Relaxed structures: P21/m ZrSe3(001) on I41/amd HfSiO4(101)

3 cells of ZrSe3(001) on 2 of HfSiO4(101), with [1-10] along [010]; the film is strained by −0.4% and −4.6% in the plane and +1.9% along its normal. The learned potential PET-MAD placed the film on the substrate, for up to three pairs of terminations. DFT then relaxed up to 6 Å on each side of the interface, with the rest of the substrate held and the rest of the film rigid, and the same atoms of each slab alone.

The strained slab of P21/m ZrSe3(001) alone (54 Se and 18 Zr atoms), relaxed in r2SCAN+rVV10:
72
Lattice="-3.8999 5.2712 0 -7.1246 -5.2712 0 0 0 40.32" pbc="T T F"
Se -4.154 -2.82 7.35
Se -8.13 0.104 7.345
Se -4.455 0.104 7.345
Se -0.781 0.104 7.345
Se -7.829 -2.82 7.35
Se -4.379 2.451 7.35
Zr -6.029 -3.996 9.006
Zr -6.254 1.276 9.005
Zr -2.579 1.276 9.006
Se -9.817 -1.361 10.013
Se -6.142 -1.361 10.013
Se -2.468 -1.361 10.012
Se -7.866 -3.995 11.021
Se -8.091 1.276 11.021
Se -4.416 1.276 11.021
Zr -7.981 -1.361 12.028
Zr -4.306 -1.361 12.028
Zr -4.531 3.91 12.028
Se -6.127 -2.52 13.712
Se -9.833 -0.154 13.652
Se -6.158 -0.154 13.652
Se -2.483 -0.154 13.652
Se -6.352 2.751 13.712
Se -2.677 2.751 13.712
Se -7.832 -4.043 16.951
Se -8.031 -1.136 17.011
Se -4.356 -1.136 17.011
Se -8.057 1.229 16.951
Se -4.383 1.229 16.951
Se -4.581 4.135 17.011
Zr -9.881 0.071 18.636
Zr -6.207 0.071 18.636
Zr -2.532 0.071 18.636
Se -6.092 -2.568 19.647
Se -6.317 2.704 19.647
Se -2.642 2.704 19.647
Se -8.044 0.076 20.658
Se -4.37 0.076 20.658
Se -0.695 0.076 20.658
Zr -7.93 -2.561 21.669
Zr -4.255 -2.561 21.669
Zr -4.48 2.71 21.669
Se -9.782 -1.355 23.293
Se -6.107 -1.355 23.293
Se -2.432 -1.355 23.293
Se -6.075 -3.721 23.353
Se -6.3 1.551 23.353
Se -2.626 1.551 23.353
Se -8.006 0.028 26.592
Se -4.331 0.028 26.592
Se -0.656 0.028 26.592
Se -7.98 -2.337 26.652
Se -4.305 -2.337 26.652
Se -4.53 2.934 26.652
Zr -9.83 -1.129 28.277
Zr -6.155 -1.129 28.277
Zr -2.48 -1.129 28.277
Se -6.045 -3.768 29.298
Se -6.271 1.503 29.298
Se -2.596 1.503 29.298
Se -7.993 -1.128 30.289
Se -4.318 -1.128 30.289
Se -4.543 4.143 30.289
Zr -7.884 -3.765 31.312
Zr -8.109 1.506 31.312
Zr -4.434 1.506 31.312
Se -6.053 -2.58 32.95
Se -6.278 2.692 32.95
Se -2.603 2.692 32.95
Se -9.94 0.342 32.985
Se -6.265 0.342 32.985
Se -2.59 0.342 32.985
